Relaxed structures from a DFT study of the aqueous cleavage of the Ti-N bond of Ti(NH2)3-NHTi(NH2)3 (a cluster model of a nitrogen-rich nitride of Ti) by water; 3 further explicit waters, hydrolysis

They can include metastable forms and fragments. Learned potentials proposed many of the starting structures.

The reactants' complex (21 H, 7 N, 4 O and 2 Ti atoms, singlet), relaxed in B3LYP-D4 in a continuum of water:
34
pbc="F F F"
N 1.237 0.367 3.197
Ti -0.433 0.804 2.289
N 0.584 2.527 1.356
N -1.176 -1.27 2.275
N -1.096 0.644 0.264
Ti 0.351 -0.346 -1.044
N -0.29 1.476 -2.684
N 1.278 -1.155 -2.943
N -1.772 -1.115 -2.274
O 1.964 -2.266 1.93
O 1.72 0.568 -0.539
O -1.516 1.492 3.351
O 0.393 -1.861 -0.177
H 2.157 0.48 2.765
H 1.349 0.446 4.209
H 1.164 2.083 0.623
H -0.027 3.207 0.899
H -0.932 -1.803 3.112
H -0.727 -1.723 1.463
H -1.678 -1.169 -3.29
H -1.143 1.966 -2.409
H 0.448 2.181 -2.734
H 0.681 -1.822 -3.437
H 1.53 -0.429 -3.618
H -2.563 -0.494 -2.088
H -2.05 -2.045 -1.955
H 1.2 3.044 1.986
H -2.189 -1.343 2.154
H -1.311 1.565 -0.126
H -0.443 1.144 -3.638
H 2.143 -1.652 -2.715
H -1.98 0.131 0.213
H 1.407 -2.139 1.104
H 1.718 -1.493 2.482

The products' complex (21 H, 7 N, 4 O and 2 Ti atoms, singlet), relaxed in B3LYP-D4 in a continuum of water:
34
pbc="F F F"
N -0.433 1.782 0.516
Ti -1.264 0.03 0.098
N -3.003 1.529 -1.179
N -2.851 0.412 1.765
N -2.942 -1.52 -0.347
Ti 2.958 -0.552 -0.808
N 3.347 -2.522 0.161
N 2.188 1.508 -0.982
N 2.443 -0.103 1.334
O -0.654 -0.27 -1.677
O 4.542 -0.297 -1.406
O -0.32 -0.97 1.073
O 1.895 -1.212 -2.004
H 0.014 1.957 1.417
H -0.855 2.657 0.201
H -2.473 2.18 -1.763
H -3.605 0.999 -1.812
H -3.125 -0.44 2.26
H -3.712 0.844 1.423
H 2.505 0.881 1.602
H 4.065 -2.495 0.89
H 3.666 -3.198 -0.537
H 2.808 2.204 -0.56
H 1.254 1.623 -0.533
H 1.447 -0.379 1.419
H 2.966 -0.629 2.038
H -3.62 2.099 -0.595
H -2.463 1.047 2.465
H -2.69 -2.071 -1.171
H 2.507 -2.922 0.59
H 2.086 1.769 -1.965
H -3.854 -1.101 -0.541
H -3.08 -2.183 0.42
H 0.252 -0.656 -1.795

A reactant or product on its own (7 H, 3 N, 1 O and 1 Ti atoms, singlet), relaxed in B3LYP-D4 in a continuum of water:
12
pbc="F F F"
N 0.464 1.818 0.556
Ti -0.498 0.181 0.264
N -1.28 -0.027 -1.479
N 0.939 -1.421 0.482
O -1.636 -0.067 1.462
H 0.396 2.454 1.351
H 1.065 2.242 -0.156
H -2.23 -0.323 -1.708
H -0.807 0.263 -2.338
H 1.384 -1.415 1.405
H 1.695 -1.364 -0.208
H 0.508 -2.344 0.369
